Relaxed point defects in Sr2CoScPO3 (P4/nmm)

Each is one defect in a periodic cell, named by the atoms that it adds and removes. Nearby atoms may have rearranged, and its site needn't be the most stable one. Unless it was free, the lattice is the bulk crystal's, which may come from another functional.

One O vacancy (Co10O29P10Sc10Sr20, net moment 7.4 μB), relaxed in r2SCAN:
79
Lattice="-4 -8 0 -8 4 0 4 0 -15.3796" pbc="T T T"
P -0.999 -4.989 -14.377
P -0.994 -0.982 -14.358
P 2.996 -0.997 -14.357
P -5 -4.977 -14.332
P -4.997 -1.001 -14.334
Sr -7.1 -2.98 -12.797
Sr -2.898 -2.999 -12.797
Sr 1.021 -2.993 -12.719
Sr -3 1.011 -12.729
Sr 0.982 1.015 -12.719
O -1.092 -6.97 -11.107
O -3.037 -4.858 -11.081
O -6.981 -4.849 -11.119
O -0.906 -3.008 -11.109
O -6.961 -1.12 -11.085
O -3.017 -1.129 -11.121
O 1.001 -0.99 -11.085
O -4.95 1.001 -11.036
O -1.047 1.019 -11.045
Sc -5.011 -5.02 -10.769
Sc -0.999 -4.989 -10.765
Sc -4.987 -0.962 -10.769
Sc -0.999 -1.017 -10.769
Sc -4.998 3.039 -10.766
Sr -2.988 -7.007 -9.056
Sr -7.012 1.029 -9.058
Sr -7.069 -2.982 -9.01
Sr -2.929 -2.997 -9.01
Sr -2.997 1.01 -9.038
O -0.996 -4.986 -8.772
O -5.034 -4.915 -8.799
O -4.964 -1.087 -8.802
O -1.009 -1.023 -8.774
O -4.99 3.052 -8.773
O -3.01 -6.975 -6.655
O -6.98 1 -6.657
O -3.005 1.005 -6.655
O -7.006 -2.975 -6.627
O -2.993 -3.007 -6.627
Sr -4.996 -4.968 -6.332
Sr -0.999 -4.99 -6.315
Sr -5 -1.012 -6.334
Sr -0.999 -0.989 -6.315
Sr -5 3.01 -6.318
Sc -3.003 -6.985 -4.655
Sc -6.993 1.007 -4.657
Sc -3 1.01 -4.655
Sc -7.002 -2.988 -4.634
Sc -2.996 -2.992 -4.632
O -7.001 -4.991 -4.319
O -2.999 -4.991 -4.302
O -9.004 -2.989 -4.314
O -4.999 -2.99 -4.315
O -0.992 -2.989 -4.318
O -6.998 -0.988 -4.306
O -2.997 -0.989 -4.318
O -4.998 1.012 -4.312
O -1.001 1.01 -4.319
O -6.999 3.011 -4.333
Sr -9.004 -4.99 -2.718
Sr -5.001 -4.993 -2.717
Sr -8.997 -0.99 -2.714
Sr -4.998 -0.985 -2.717
Sr -0.995 -0.99 -2.718
P -10.999 -2.993 -1.032
P -6.999 -2.987 -1.036
P -2.99 -2.988 -1.042
P -6.999 1.012 -1.031
P -3.008 1.01 -1.039
Co -5.008 -6.995 -0.019
Co -7.007 -4.991 -0.016
Co -2.991 -4.987 -0.017
Co -8.999 -2.989 -0.009
Co -4.99 -2.984 -0.022
Co -7.002 -0.986 -0.009
Co -2.999 -0.989 -0.013
Co -8.998 1.001 -0.006
Co -5 1.021 -0.004
Co -6.995 3.007 -0.007
